Relaxed structures: K2LaO6At

In K2LaO6At, one At atom in 4 was replaced by Se, Te or I. All runs used one cell of 40 atoms, in which the atoms and the lattice relaxed.

K2LaO6At (Fm-3m), relaxed in r2SCAN (VASP):
{"group": "Fm-3m", "cell": {"a": 8.669}, "sites": [["At", "4b", 0, 0, 0.5], ["K", "8c", 0.25, 0.25, 0.25], ["La", "4a", 0, 0, 0], ["O", "24e", 0, 0, 0.271]]}

K2LaO6At (Fm-3m), relaxed in PBEsol (VASP):
{"group": "Fm-3m", "cell": {"a": 8.649}, "sites": [["At", "4b", 0, 0, 0.5], ["K", "8c", 0.25, 0.25, 0.25], ["La", "4a", 0, 0, 0], ["O", "24e", 0, 0, 0.2692]]}

Se substituting for At in K2LaO6At (Fm-3m), 1 in 4, spin-polarized, relaxed in r2SCAN (VASP):
{"group": "Pm-3m", "cell": {"a": 8.597}, "sites": [["At", "3d", 0, 0, 0.5], ["K", "8g", 0.2562, 0.2562, 0.2562], ["La", "1a", 0, 0, 0], ["La", "3c", 0, 0.5, 0.5], ["O", "6e", 0, 0, 0.2711], ["O", "6f", 0.2878, 0.5, 0.5], ["O", "12h", 0, 0.2305, 0.5], ["Se", "1b", 0.5, 0.5, 0.5]]}

Se substituting for At in K2LaO6At (Fm-3m), 1 in 4, spin-polarized, relaxed in PBEsol (VASP):
{"group": "Pm-3m", "cell": {"a": 8.573}, "sites": [["At", "3d", 0, 0, 0.5], ["K", "8g", 0.2559, 0.2559, 0.2559], ["La", "1a", 0, 0, 0], ["La", "3c", 0, 0.5, 0.5], ["O", "6e", 0, 0, 0.2693], ["O", "6f", 0.2858, 0.5, 0.5], ["O", "12h", 0, 0.2323, 0.5], ["Se", "1b", 0.5, 0.5, 0.5]]}

Te substituting for At in K2LaO6At (Fm-3m), 1 in 4, spin-polarized, relaxed in r2SCAN (VASP):
{"group": "Pm-3m", "cell": {"a": 8.649}, "sites": [["At", "3d", 0, 0, 0.5], ["K", "8g", 0.2529, 0.2529, 0.2529], ["La", "1a", 0, 0, 0], ["La", "3c", 0, 0.5, 0.5], ["O", "6e", 0, 0, 0.2712], ["O", "6f", 0.2769, 0.5, 0.5], ["O", "12h", 0, 0.2294, 0.5], ["Te", "1b", 0.5, 0.5, 0.5]]}

I substituting for At in K2LaO6At (Fm-3m), 1 in 4, relaxed in r2SCAN (VASP):
{"group": "Pm-3m", "cell": {"a": 8.628}, "sites": [["At", "3d", 0, 0, 0.5], ["I", "1b", 0.5, 0.5, 0.5], ["K", "8g", 0.2534, 0.2534, 0.2534], ["La", "1a", 0, 0, 0], ["La", "3c", 0, 0.5, 0.5], ["O", "6e", 0, 0, 0.2711], ["O", "6f", 0.2805, 0.5, 0.5], ["O", "12h", 0, 0.2299, 0.5]]}

I substituting for At in K2LaO6At (Fm-3m), 1 in 4, relaxed in PBEsol (VASP):
{"group": "Pm-3m", "cell": {"a": 8.606}, "sites": [["At", "3d", 0, 0, 0.5], ["I", "1b", 0.5, 0.5, 0.5], ["K", "8g", 0.2529, 0.2529, 0.2529], ["La", "1a", 0, 0, 0], ["La", "3c", 0, 0.5, 0.5], ["O", "6e", 0, 0, 0.2692], ["O", "6f", 0.2783, 0.5, 0.5], ["O", "12h", 0, 0.2316, 0.5]]}
